Relaxed structures from a DFT study of Ni on Y's site in Y2O3 (Ia-3)

They can include metastable forms and reference structures, such as a clean host or a free molecule. Learned potentials proposed many of the starting structures, and made any amorphous part.

A periodic cell (NiO96Y63, charge +1), relaxed in HSE06:
160
Lattice="0 -10.5872 -10.5872 10.5872 0 10.5872 -10.5872 -10.5872 0" pbc="T T T"
O -1.518 -11.862 -9.427
O -4.111 -14.277 -9.322
O -6.559 -17.064 -8.983
Y -7.942 -18.529 -7.943
Y -4.944 -15.886 -7.947
Y -2.646 -13.237 -7.939
Y -0.324 -10.61 -7.894
O -6.562 -14.726 -6.902
O -4.023 -11.752 -6.905
O 1.262 -9.411 -6.904
O -6.454 -19.658 -6.568
O -4.142 -17.492 -6.569
O -1.177 -12.198 -6.556
O -8.976 -17.153 -6.458
O -3.686 -14.611 -6.464
O -1.597 -9.332 -6.454
Y -5.296 -13.235 -5.644
Y -0.008 -7.928 -5.64
Y -2.647 -16.224 -5.297
Y -7.942 -15.531 -5.295
Y -2.661 -10.935 -5.286
Y 2.6 -10.264 -5.316
Y -5.298 -18.549 -4.956
Y 0.022 -13.188 -4.97
O -1.588 -14.597 -4.157
O -3.697 -19.906 -4.13
O -6.899 -17.16 -4.14
O 1.61 -11.85 -4.117
O -3.696 -9.323 -4.128
O -1.164 -17.479 -4.025
O -6.459 -14.269 -4.022
O -4.141 -12.193 -4.015
O 1.16 -8.991 -4.037
O -1.166 -6.892 -4.028
O 1.274 -14.722 -3.776
O -4.029 -17.047 -3.695
O -9.317 -14.71 -3.685
O -1.257 -11.748 -3.697
O 4.008 -9.452 -3.706
Y -5.641 -15.889 -2.66
Y -0.338 -15.877 -2.667
Y -2.648 -18.527 -2.646
Y -7.944 -13.235 -2.645
Y -2.647 -13.234 -2.646
Y 2.649 -13.233 -2.648
Y -4.957 -10.592 -2.626
Y 0.347 -10.58 -2.633
Y 5.636 -10.592 -2.647
Y -2.647 -7.942 -2.647
Y 2.646 -7.941 -2.646
Y -0.344 -5.29 -2.646
O -1.269 -20.012 -1.597
O 1.275 -17.033 -1.61
O -4.038 -14.72 -1.596
O 4.022 -11.758 -1.608
O -1.266 -9.422 -1.598
O 1.284 -6.43 -1.587
O -6.569 -11.747 -1.517
O -1.153 -14.276 -1.278
O 1.164 -12.2 -1.271
O -4.131 -8.99 -1.268
O 6.458 -8.99 -1.265
O 4.132 -6.89 -1.256
O -1.598 -17.146 -1.165
O -6.905 -14.619 -1.176
O 3.689 -14.616 -1.183
O -9.434 -12.2 -1.21
O 6.904 -11.863 -1.152
O 1.605 -9.309 -1.153
O -1.598 -6.562 -1.163
O -1.131 -3.687 -1.247
O -3.707 -11.872 -1.136
Y 5.298 -13.241 -0.35
Y 0.003 -18.528 -0.343
Y -5.317 -13.281 -0.323
Y 0.003 -7.92 -0.337
Y 2.653 -16.232 -0.004
Y -2.634 -15.534 -0.007
Y 2.647 -10.938 0.002
Y 7.96 -10.25 0.004
Y -2.648 -10.245 0.004
Y 2.693 -5.617 0.023
Y -2.63 -4.948 -0.002
Y -7.972 -11.005 0.051
Y -5.292 -7.958 0.346
Y 5.301 -7.954 0.347
Y 0.001 -13.233 0.351
Y 0.05 -2.678 0.418
O 1.608 -14.613 1.156
O -1.609 -11.858 1.171
O -6.906 -9.377 1.154
O 3.681 -9.316 1.165
O -3.686 -6.572 1.152
O 6.889 -6.55 1.161
O 1.17 -17.489 1.271
O -4.118 -14.271 1.263
O 4.137 -12.196 1.268
O -1.153 -8.977 1.276
O 9.451 -9 1.285
O 1.159 -6.811 1.275
O -6.653 -12.421 1.396
O 1.833 -3.898 1.359
O -1.272 -14.717 1.612
O 1.267 -11.743 1.609
O -4.046 -9.457 1.607
O 6.572 -9.435 1.605
O 4.03 -6.471 1.611
O -1.211 -4.14 1.613
O 1.395 -1.359 1.834
Y 0.35 -15.88 2.646
Y -2.649 -13.232 2.646
Y 2.646 -13.234 2.647
Y -5.711 -10.638 2.616
Y 4.943 -10.589 2.648
Y -2.647 -7.941 2.647
Y 2.647 -7.94 2.65
Y 7.94 -7.941 2.647
Y 5.617 -5.271 2.601
Ni 2.646 -2.647 2.647
Y -0.351 -10.583 2.654
Y 0.417 -5.243 2.678
O 3.897 -3.936 3.46
O -4.084 -11.742 3.682
O 1.264 -9.405 3.69
O -1.248 -6.425 3.687
O 9.308 -6.447 3.689
O 1.358 -3.46 3.898
O 3.459 -1.396 3.936
O 1.155 -14.273 4.026
O -1.183 -12.191 4.029
O 4.122 -8.979 4.023
O 6.429 -6.882 4.009
O 3.685 -11.855 4.138
O -1.608 -9.309 4.142
O 1.612 -6.505 4.14
O 6.81 -4.019 4.135
Y -0.003 -7.923 4.948
Y 5.242 -2.617 4.877
Y 2.677 -4.877 5.243
Y -2.665 -10.933 5.296
Y 2.64 -10.237 5.299
Y 7.919 -5.632 5.29
Y -0.005 -13.228 5.644
Y 5.289 -7.941 5.637
O 3.686 -6.542 6.425
O 8.976 -4.019 6.446
O 1.603 -11.853 6.477
O 4.139 -3.682 6.504
O 6.424 -1.607 6.542
O 1.151 -8.98 6.572
O -1.279 -11.739 6.902
O 4.018 -9.435 6.904
O 6.561 -6.457 6.892
Y 2.646 -7.941 7.941
Y 4.947 -5.296 7.923
Y 7.94 -2.647 7.941
Y 0.345 -10.585 7.958
O 6.571 -4.143 8.98
O 4.142 -6.902 9.309
O 1.607 -9.34 9.457

A periodic cell (NiO96Y63, net moment 1 μB), relaxed in HSE06:
160
Lattice="0 -10.5872 -10.5872 10.5872 0 10.5872 -10.5872 -10.5872 0" pbc="T T T"
O -1.514 -11.864 -9.423
O -4.107 -14.266 -9.318
O -6.556 -17.035 -8.985
Y -7.932 -18.52 -7.941
Y -4.935 -15.879 -7.945
Y -2.625 -13.237 -7.934
Y -0.306 -10.615 -7.901
O -6.558 -14.723 -6.903
O -4.018 -11.755 -6.909
O 1.266 -9.402 -6.905
O -6.463 -19.627 -6.562
O -4.144 -17.491 -6.567
O -8.982 -17.142 -6.455
O -3.675 -14.613 -6.459
O -1.171 -12.182 -6.549
O -1.592 -9.323 -6.456
Y -5.288 -13.237 -5.645
Y -0.005 -7.926 -5.642
Y -2.645 -16.235 -5.288
Y -7.938 -15.531 -5.296
Y -2.65 -10.93 -5.29
Y 2.61 -10.27 -5.33
Y -5.301 -18.55 -4.954
Y 0.007 -13.23 -4.949
O -3.695 -19.912 -4.128
O -6.9 -17.16 -4.139
O -1.606 -14.614 -4.131
O 1.608 -11.853 -4.121
O -3.693 -9.308 -4.142
O -1.16 -17.491 -4.016
O -6.45 -14.279 -4.027
O -4.137 -12.191 -4.028
O 1.159 -8.987 -4.038
O -1.168 -6.886 -4.032
O -4.028 -17.058 -3.691
O -9.319 -14.718 -3.697
O 1.272 -14.721 -3.677
O -1.277 -11.732 -3.679
O 4.01 -9.454 -3.703
Y -5.638 -15.889 -2.65
Y -2.648 -7.932 -2.652
Y -2.646 -18.536 -2.641
Y -0.346 -15.884 -2.644
Y -7.936 -13.238 -2.649
Y -2.647 -13.234 -2.647
Y 2.642 -13.23 -2.644
Y -4.948 -10.585 -2.649
Y 0.344 -10.58 -2.643
Y 5.635 -10.595 -2.645
Y 2.646 -7.941 -2.646
Y -0.343 -5.286 -2.648
O -1.265 -20.023 -1.593
O 1.271 -17.045 -1.6
O -4.018 -14.736 -1.614
O 4.025 -11.751 -1.596
O -6.567 -11.747 -1.616
O -1.266 -9.411 -1.602
O 1.283 -6.427 -1.59
O -1.157 -14.278 -1.265
O 1.156 -12.189 -1.266
O -4.134 -8.977 -1.277
O 6.461 -8.995 -1.261
O 4.134 -6.895 -1.255
O -1.125 -3.681 -1.252
O -1.601 -17.16 -1.151
O -6.903 -14.615 -1.172
O 3.693 -14.61 -1.174
O -9.412 -12.205 -1.213
O -3.688 -11.854 -1.162
O 1.605 -9.308 -1.154
O -1.599 -6.556 -1.165
O 6.906 -11.864 -1.15
Y 0.012 -18.538 -0.338
Y -5.301 -13.238 -0.344
Y 5.299 -13.239 -0.347
Y 0.007 -7.918 -0.339
Y 2.65 -16.226 -0.005
Y -2.644 -15.538 -0.003
Y -7.911 -10.996 0.041
Y 2.644 -10.937 0.003
Y 7.965 -10.256 0.01
Y -2.65 -10.234 -0.005
Y 2.683 -5.611 0.037
Y -2.622 -4.936 -0.002
Y 5.298 -7.955 0.349
Y -5.29 -7.936 0.341
Y -0.007 -13.231 0.352
Y 0.083 -2.676 0.428
O -6.912 -9.311 1.146
O 1.604 -14.609 1.155
O -6.421 -12.196 1.23
O -1.619 -11.855 1.166
O 3.688 -9.326 1.162
O -3.679 -6.557 1.156
O 6.885 -6.558 1.163
O 1.166 -17.481 1.274
O -4.124 -14.286 1.256
O 4.135 -12.199 1.271
O -1.15 -8.977 1.274
O 9.452 -9.002 1.287
O 1.169 -6.842 1.27
O 1.807 -3.921 1.358
O -1.276 -14.714 1.616
O 1.264 -11.745 1.61
O -4.032 -9.429 1.595
O 6.574 -9.438 1.608
O 4.027 -6.479 1.612
O -1.218 -4.141 1.607
O 1.415 -1.327 1.795
Y 0.346 -15.876 2.646
Y -2.669 -13.231 2.641
Y 2.646 -13.234 2.647
Y -5.686 -10.623 2.588
Y 4.947 -10.593 2.649
Y -2.647 -7.94 2.647
Y 2.638 -7.948 2.648
Y 7.94 -7.941 2.647
Y 5.599 -5.267 2.608
Ni 2.646 -2.647 2.648
Y -0.36 -10.59 2.652
Y 0.391 -5.258 2.706
O 3.878 -3.967 3.499
O -4.076 -11.74 3.687
O 1.261 -9.433 3.692
O -1.262 -6.452 3.7
O 9.306 -6.443 3.687
O 3.485 -1.374 3.937
O 1.158 -14.269 4.023
O -1.188 -12.202 4.025
O 4.126 -8.987 4.021
O 6.428 -6.88 4.008
O 3.689 -11.86 4.14
O -1.616 -9.324 4.139
O 1.618 -6.57 4.148
O 6.807 -4.017 4.13
O 1.129 -3.683 4.064
Y 5.21 -2.618 4.867
Y -0.004 -7.945 4.954
Y -2.672 -10.945 5.296
Y 2.643 -10.242 5.3
Y 7.915 -5.626 5.284
Y 2.617 -4.885 5.254
Y -0.006 -13.229 5.641
Y 5.281 -7.931 5.633
O 3.68 -6.545 6.435
O 8.974 -4.017 6.444
O 1.6 -11.858 6.468
O 4.118 -3.676 6.507
O 6.418 -1.613 6.547
O 1.153 -8.992 6.575
O -1.277 -11.742 6.902
O 4.022 -9.423 6.894
O 6.558 -6.445 6.888
Y 2.646 -7.941 7.941
Y 4.937 -5.285 7.915
Y 7.94 -2.647 7.941
Y 0.356 -10.596 7.967
O 6.57 -4.139 8.979
O 4.14 -6.89 9.307
O 1.613 -9.336 9.446

A periodic cell (NiO96Y63, charge -1, net moment 2 μB), relaxed in HSE06:
160
Lattice="0 -10.5872 -10.5872 10.5872 0 10.5872 -10.5872 -10.5872 0" pbc="T T T"
O -1.6 -11.858 -9.419
O -4.133 -14.274 -9.318
O -6.563 -17.042 -8.98
Y -7.941 -18.534 -7.936
Y -4.943 -15.882 -7.943
Y -2.641 -13.23 -7.94
Y -0.32 -10.613 -7.934
O -6.564 -14.723 -6.902
O -4.031 -11.746 -6.896
O 1.262 -9.41 -6.892
O -6.462 -19.575 -6.564
O -4.136 -17.486 -6.566
O -1.178 -12.186 -6.555
O -8.984 -17.144 -6.452
O -3.692 -14.612 -6.453
O -1.609 -9.312 -6.443
Y -5.293 -13.234 -5.642
Y -0.004 -7.939 -5.636
Y -2.639 -16.227 -5.299
Y -7.941 -15.533 -5.293
Y -2.649 -10.93 -5.29
Y 2.64 -10.267 -5.319
Y -5.299 -18.537 -4.953
Y 0.025 -13.228 -4.974
O -3.69 -19.907 -4.139
O -6.9 -17.153 -4.14
O -1.6 -14.608 -4.143
O 1.599 -11.849 -4.116
O -3.695 -9.314 -4.128
O -1.155 -17.485 -4.026
O -6.453 -14.278 -4.03
O -4.14 -12.193 -4.021
O 1.15 -8.978 -4.018
O -1.166 -6.892 -4.02
O -4.021 -17.046 -3.694
O -9.318 -14.721 -3.692
O 1.271 -14.713 -3.694
O -1.275 -11.737 -3.685
O 4.02 -9.437 -3.693
Y -0.34 -15.875 -2.656
Y 2.643 -13.234 -2.652
Y 5.64 -10.593 -2.654
Y -2.644 -18.531 -2.649
Y -5.637 -15.884 -2.648
Y -7.937 -13.235 -2.641
Y -2.647 -13.234 -2.646
Y -4.954 -10.593 -2.636
Y 0.343 -10.584 -2.645
Y -2.65 -7.937 -2.643
Y 2.646 -7.941 -2.647
Y -0.347 -5.288 -2.639
O -1.267 -20.02 -1.604
O 1.272 -17.039 -1.604
O -4.019 -14.731 -1.608
O -6.565 -11.755 -1.599
O 4.024 -11.747 -1.601
O -1.273 -9.422 -1.599
O 1.273 -6.444 -1.6
O -1.154 -14.275 -1.272
O -9.427 -12.206 -1.261
O 1.158 -12.191 -1.263
O -4.139 -8.983 -1.267
O 6.459 -8.988 -1.273
O 4.144 -6.903 -1.275
O -1.152 -3.687 -1.26
O -1.599 -17.154 -1.165
O -6.893 -14.619 -1.177
O 3.686 -14.612 -1.161
O -3.694 -11.861 -1.15
O 6.898 -11.86 -1.158
O 1.606 -9.315 -1.153
O -1.605 -6.561 -1.154
Y 5.295 -13.237 -0.35
Y 0.006 -18.536 -0.346
Y -5.319 -13.241 -0.32
Y 0.005 -7.931 -0.34
Y 2.649 -16.232 -0.001
Y -2.646 -15.538 -0.003
Y 2.647 -10.936 0
Y -2.655 -10.241 0.006
Y 7.95 -10.247 0.006
Y 2.653 -5.614 0.026
Y -2.634 -4.937 0.005
Y -7.951 -10.99 0.059
Y -0.001 -13.234 0.349
Y 5.297 -7.941 0.343
Y -5.299 -7.954 0.357
Y 0.058 -2.658 0.403
O 1.609 -14.611 1.158
O -1.602 -11.856 1.16
O -6.912 -9.326 1.161
O 3.69 -9.324 1.159
O -3.689 -6.563 1.158
O 6.902 -6.568 1.15
O 1.649 -4.012 1.186
O 1.159 -17.482 1.27
O -4.117 -14.282 1.263
O -6.48 -12.237 1.282
O 4.135 -12.196 1.271
O -1.158 -8.983 1.273
O 9.436 -8.987 1.274
O 1.168 -6.893 1.271
O -1.264 -14.722 1.604
O 1.27 -11.745 1.61
O -4.034 -9.436 1.607
O 6.566 -9.434 1.606
O 4.031 -6.471 1.599
O -1.262 -4.133 1.619
O 1.281 -1.187 1.65
Y 0.348 -15.881 2.647
Y -2.653 -13.238 2.647
Y 2.646 -13.234 2.647
Y -5.697 -10.646 2.636
Y -0.351 -10.586 2.65
Y 4.945 -10.587 2.647
Y -2.647 -7.94 2.647
Y 2.647 -7.935 2.643
Y 7.94 -7.941 2.647
Y 5.613 -5.268 2.641
Ni 2.646 -2.646 2.648
Y 0.403 -5.235 2.658
O 4.012 -4.107 3.644
O -4.033 -11.748 3.676
O 1.269 -9.426 3.687
O -1.26 -6.445 3.687
O 9.315 -6.447 3.688
O 1.158 -14.272 4.024
O -1.161 -12.194 4.025
O 4.134 -8.986 4.025
O 6.444 -6.894 4.021
O 1.187 -3.644 4.012
O 3.684 -11.858 4.136
O -1.606 -9.318 4.136
O 1.618 -6.555 4.133
O 6.893 -4.023 4.126
O 3.643 -1.282 4.107
Y 0.004 -7.927 4.937
Y 5.235 -2.636 4.891
Y 2.657 -4.891 5.235
Y -2.661 -10.944 5.29
Y 2.644 -10.237 5.295
Y 7.93 -5.634 5.289
Y -0.002 -13.231 5.645
Y 5.287 -7.933 5.641
O 3.686 -6.554 6.445
O 1.607 -11.856 6.455
O 8.982 -4.021 6.452
O 1.157 -8.982 6.564
O 4.133 -3.675 6.555
O 6.444 -1.607 6.554
O -1.27 -11.745 6.899
O 4.021 -9.429 6.899
O 6.56 -6.448 6.899
Y 2.646 -7.941 7.941
Y 4.936 -5.289 7.927
Y 7.94 -2.647 7.941
Y 0.357 -10.592 7.954
O 6.563 -4.136 8.983
O 4.136 -6.899 9.318
O 1.607 -9.327 9.437

A periodic cell (NiO96Y63, charge +1), relaxed in DD-r2SCAN (26.7% exact exchange):
160
Lattice="0 -10.5661 -10.5661 10.5661 0 10.5661 -10.5661 -10.5661 0" pbc="T T T"
O -1.519 -11.838 -9.409
O -4.105 -14.249 -9.303
O -6.546 -17.028 -8.965
Y -7.925 -18.492 -7.926
Y -4.936 -15.853 -7.93
Y -2.641 -13.21 -7.925
Y -0.323 -10.587 -7.88
O -6.549 -14.696 -6.888
O -4.015 -11.728 -6.892
O 1.261 -9.393 -6.891
O -6.44 -19.614 -6.555
O -4.134 -17.457 -6.555
O -3.678 -14.581 -6.451
O -1.173 -12.174 -6.544
O -8.958 -17.118 -6.444
O -1.594 -9.312 -6.441
Y -5.285 -13.209 -5.63
Y -0.007 -7.912 -5.627
Y -2.643 -16.19 -5.286
Y -7.926 -15.501 -5.284
Y -2.655 -10.911 -5.276
Y 2.597 -10.243 -5.304
Y 0.02 -13.164 -4.96
Y -5.288 -18.51 -4.947
O -3.689 -19.867 -4.122
O -6.886 -17.125 -4.132
O -1.586 -14.568 -4.148
O 1.607 -11.827 -4.11
O -3.689 -9.304 -4.12
O -1.162 -17.444 -4.017
O -6.445 -14.24 -4.014
O -4.133 -12.168 -4.007
O 1.158 -8.972 -4.029
O -1.163 -6.878 -4.02
O 1.272 -14.693 -3.764
O -4.021 -17.012 -3.687
O -9.299 -14.681 -3.677
O -1.255 -11.725 -3.689
O 4.001 -9.432 -3.698
Y -5.629 -15.856 -2.654
Y -0.336 -15.845 -2.661
Y -2.643 -18.49 -2.64
Y -7.927 -13.207 -2.64
Y -2.642 -13.208 -2.641
Y 2.643 -13.208 -2.642
Y -4.948 -10.57 -2.622
Y 0.344 -10.559 -2.628
Y 5.623 -10.57 -2.64
Y -2.641 -7.925 -2.642
Y 2.641 -7.925 -2.641
Y -0.341 -5.279 -2.642
O -1.266 -19.971 -1.594
O 1.272 -16.999 -1.607
O -4.03 -14.691 -1.593
O 4.014 -11.734 -1.605
O -1.263 -9.404 -1.595
O 1.281 -6.417 -1.584
O -6.556 -11.722 -1.518
O -1.151 -14.247 -1.275
O 1.161 -12.175 -1.268
O -4.123 -8.971 -1.265
O 6.445 -8.971 -1.262
O 4.124 -6.877 -1.254
O -1.596 -17.112 -1.162
O -6.892 -14.588 -1.172
O 3.682 -14.587 -1.178
O -9.415 -12.174 -1.212
O 1.602 -9.29 -1.15
O -1.595 -6.549 -1.161
O -1.13 -3.678 -1.246
O -3.699 -11.848 -1.134
O 6.89 -11.839 -1.15
Y 0.003 -18.49 -0.34
Y -5.305 -13.251 -0.322
Y 5.286 -13.214 -0.347
Y 0.003 -7.905 -0.335
Y 2.647 -16.197 -0.004
Y -2.629 -15.504 -0.006
Y -7.956 -10.974 0.047
Y 2.642 -10.914 0.002
Y -2.641 -10.225 0.004
Y 7.943 -10.231 0.004
Y 2.684 -5.606 0.022
Y -2.626 -4.941 -0.002
Y 0.001 -13.207 0.348
Y -5.282 -7.94 0.343
Y 5.289 -7.937 0.345
Y 0.046 -2.672 0.408
O -3.679 -6.558 1.15
O 1.605 -14.584 1.154
O -1.606 -11.834 1.169
O -6.892 -9.354 1.152
O 3.673 -9.297 1.162
O 6.876 -6.537 1.159
O 1.168 -17.454 1.269
O -4.111 -14.241 1.262
O 4.129 -12.171 1.266
O -1.151 -8.959 1.273
O 9.431 -8.981 1.282
O 1.156 -6.801 1.273
O 1.814 -3.898 1.342
O -6.625 -12.38 1.385
O -1.269 -14.688 1.609
O 1.265 -11.719 1.606
O -4.037 -9.436 1.605
O 6.558 -9.415 1.603
O 4.021 -6.456 1.608
O -1.213 -4.131 1.609
O 1.384 -1.341 1.815
Y 0.347 -15.848 2.641
Y -2.643 -13.206 2.642
Y 2.641 -13.208 2.642
Y -5.691 -10.613 2.612
Y -0.348 -10.562 2.648
Y 4.935 -10.567 2.643
Y -2.642 -7.925 2.642
Y 2.64 -7.923 2.644
Y 7.924 -7.925 2.642
Y 5.605 -5.262 2.598
Ni 2.641 -2.641 2.642
Y 0.407 -5.236 2.673
O 3.898 -3.942 3.469
O -4.072 -11.718 3.675
O 1.262 -9.387 3.683
O -1.247 -6.413 3.679
O 9.29 -6.434 3.681
O 1.341 -3.469 3.899
O 3.468 -1.385 3.942
O 1.153 -14.244 4.018
O -1.18 -12.167 4.021
O 4.114 -8.961 4.015
O 6.417 -6.868 4.002
O 3.677 -11.831 4.13
O -1.606 -9.291 4.134
O 1.607 -6.495 4.132
O 6.801 -4.011 4.127
Y -0.003 -7.909 4.941
Y 5.236 -2.611 4.876
Y 2.671 -4.875 5.237
Y -2.658 -10.908 5.286
Y 2.635 -10.219 5.288
Y 7.905 -5.618 5.28
Y -0.005 -13.201 5.631
Y 5.279 -7.925 5.624
O 3.677 -6.53 6.413
O 8.958 -4.01 6.434
O 1.6 -11.828 6.462
O 4.13 -3.675 6.496
O 6.412 -1.605 6.53
O 1.149 -8.961 6.559
O -1.276 -11.715 6.888
O 4.01 -9.416 6.891
O 6.548 -6.444 6.878
Y 0.342 -10.564 7.941
Y 2.641 -7.925 7.925
Y 4.94 -5.285 7.909
Y 7.924 -2.641 7.925
O 6.558 -4.134 8.962
O 4.133 -6.888 9.291
O 1.604 -9.319 9.437

A periodic cell (NiO96Y63, net moment 1 μB), relaxed in DD-r2SCAN (26.7% exact exchange):
160
Lattice="0 -10.5661 -10.5661 10.5661 0 10.5661 -10.5661 -10.5661 0" pbc="T T T"
O -1.515 -11.841 -9.405
O -4.1 -14.238 -9.3
O -6.543 -17.002 -8.967
Y -7.916 -18.484 -7.924
Y -4.928 -15.847 -7.929
Y -2.621 -13.21 -7.919
Y -0.305 -10.593 -7.887
O -6.546 -14.694 -6.89
O -4.011 -11.731 -6.895
O 1.263 -9.384 -6.891
O -4.136 -17.456 -6.553
O -6.449 -19.588 -6.55
O -1.169 -12.158 -6.537
O -8.964 -17.108 -6.442
O -3.669 -14.584 -6.446
O -1.59 -9.305 -6.443
Y -5.278 -13.211 -5.632
Y -0.005 -7.911 -5.629
Y -2.64 -16.2 -5.278
Y -7.923 -15.502 -5.285
Y -2.645 -10.907 -5.279
Y 2.605 -10.251 -5.318
Y -5.291 -18.513 -4.946
Y 0.009 -13.203 -4.944
O -3.688 -19.873 -4.12
O -6.886 -17.126 -4.131
O -1.602 -14.584 -4.124
O 1.605 -11.829 -4.112
O -3.686 -9.29 -4.133
O -1.158 -17.456 -4.009
O -6.438 -14.25 -4.019
O -4.129 -12.167 -4.019
O 1.157 -8.968 -4.029
O -1.165 -6.873 -4.023
O -4.021 -17.023 -3.683
O -9.301 -14.688 -3.689
O 1.27 -14.692 -3.673
O -1.273 -11.709 -3.672
O 4.002 -9.435 -3.695
Y -2.641 -18.499 -2.635
Y -5.625 -15.856 -2.645
Y -0.343 -15.851 -2.64
Y -7.92 -13.211 -2.643
Y -2.642 -13.208 -2.641
Y 2.636 -13.204 -2.639
Y -4.941 -10.564 -2.642
Y 0.341 -10.559 -2.637
Y 5.622 -10.573 -2.639
Y -2.643 -7.917 -2.647
Y 2.641 -7.925 -2.641
Y -0.34 -5.276 -2.643
O -1.263 -19.982 -1.591
O 1.268 -17.011 -1.597
O -4.011 -14.706 -1.61
O -6.554 -11.723 -1.609
O 4.016 -11.727 -1.593
O -1.264 -9.392 -1.599
O 1.28 -6.414 -1.587
O -1.155 -14.249 -1.263
O 1.153 -12.165 -1.263
O -4.126 -8.959 -1.273
O 6.447 -8.976 -1.259
O 4.125 -6.881 -1.253
O -6.89 -14.586 -1.17
O 3.685 -14.581 -1.171
O -9.395 -12.181 -1.212
O -3.682 -11.831 -1.158
O 1.602 -9.29 -1.151
O -1.597 -6.543 -1.162
O -1.124 -3.672 -1.249
O -1.598 -17.125 -1.149
O 6.892 -11.84 -1.148
Y 0.011 -18.5 -0.336
Y -5.293 -13.212 -0.338
Y 5.288 -13.213 -0.344
Y 0.006 -7.902 -0.336
Y 2.644 -16.192 -0.005
Y -2.639 -15.509 -0.003
Y -7.899 -10.972 0.042
Y 2.638 -10.913 0.003
Y -2.644 -10.216 -0.004
Y 7.948 -10.237 0.01
Y 2.676 -5.598 0.036
Y -2.619 -4.929 -0.001
Y -0.007 -13.205 0.35
Y -5.28 -7.921 0.338
Y 5.287 -7.938 0.347
Y 0.08 -2.672 0.422
O -6.899 -9.294 1.144
O 1.601 -14.58 1.153
O -6.421 -12.183 1.237
O -1.616 -11.832 1.164
O 3.679 -9.307 1.16
O -3.672 -6.545 1.153
O 6.871 -6.544 1.161
O 1.164 -17.447 1.271
O -4.115 -14.257 1.255
O 4.126 -12.175 1.269
O -1.148 -8.959 1.271
O 9.432 -8.983 1.284
O 1.165 -6.828 1.268
O 1.8 -3.915 1.347
O -1.273 -14.685 1.613
O 1.261 -11.721 1.608
O -4.026 -9.412 1.593
O 6.56 -9.419 1.605
O 4.018 -6.465 1.609
O -1.218 -4.133 1.604
O 1.404 -1.321 1.79
Y 0.344 -15.844 2.641
Y -2.664 -13.205 2.637
Y 2.641 -13.208 2.642
Y -5.674 -10.604 2.584
Y -0.357 -10.568 2.647
Y 4.938 -10.571 2.643
Y -2.642 -7.925 2.642
Y 2.632 -7.932 2.642
Y 7.924 -7.925 2.642
Y 5.586 -5.256 2.605
Ni 2.641 -2.642 2.642
Y 0.389 -5.245 2.7
O 3.878 -3.963 3.494
O -4.067 -11.716 3.68
O 1.259 -9.413 3.685
O -1.259 -6.438 3.691
O 9.288 -6.43 3.679
O 3.481 -1.368 3.937
O 1.156 -14.24 4.015
O -1.185 -12.177 4.018
O 4.118 -8.969 4.013
O 6.416 -6.866 4
O 1.137 -3.666 4.047
O 3.681 -11.836 4.132
O -1.613 -9.304 4.131
O 1.614 -6.555 4.14
O 6.797 -4.008 4.123
Y -0.004 -7.928 4.946
Y 5.202 -2.612 4.862
Y 2.614 -4.877 5.242
Y -2.666 -10.92 5.285
Y 2.637 -10.223 5.289
Y 7.9 -5.612 5.274
Y -0.006 -13.202 5.628
Y 5.27 -7.915 5.62
O 3.672 -6.531 6.422
O 8.956 -4.009 6.432
O 1.597 -11.834 6.455
O 4.11 -3.668 6.496
O 6.405 -1.611 6.533
O 1.15 -8.973 6.562
O -1.275 -11.718 6.889
O 4.013 -9.404 6.881
O 6.544 -6.433 6.875
Y 2.641 -7.925 7.925
Y 4.929 -5.275 7.9
Y 7.924 -2.642 7.925
Y 0.353 -10.575 7.951
O 6.556 -4.131 8.961
O 4.131 -6.876 9.288
O 1.61 -9.318 9.429
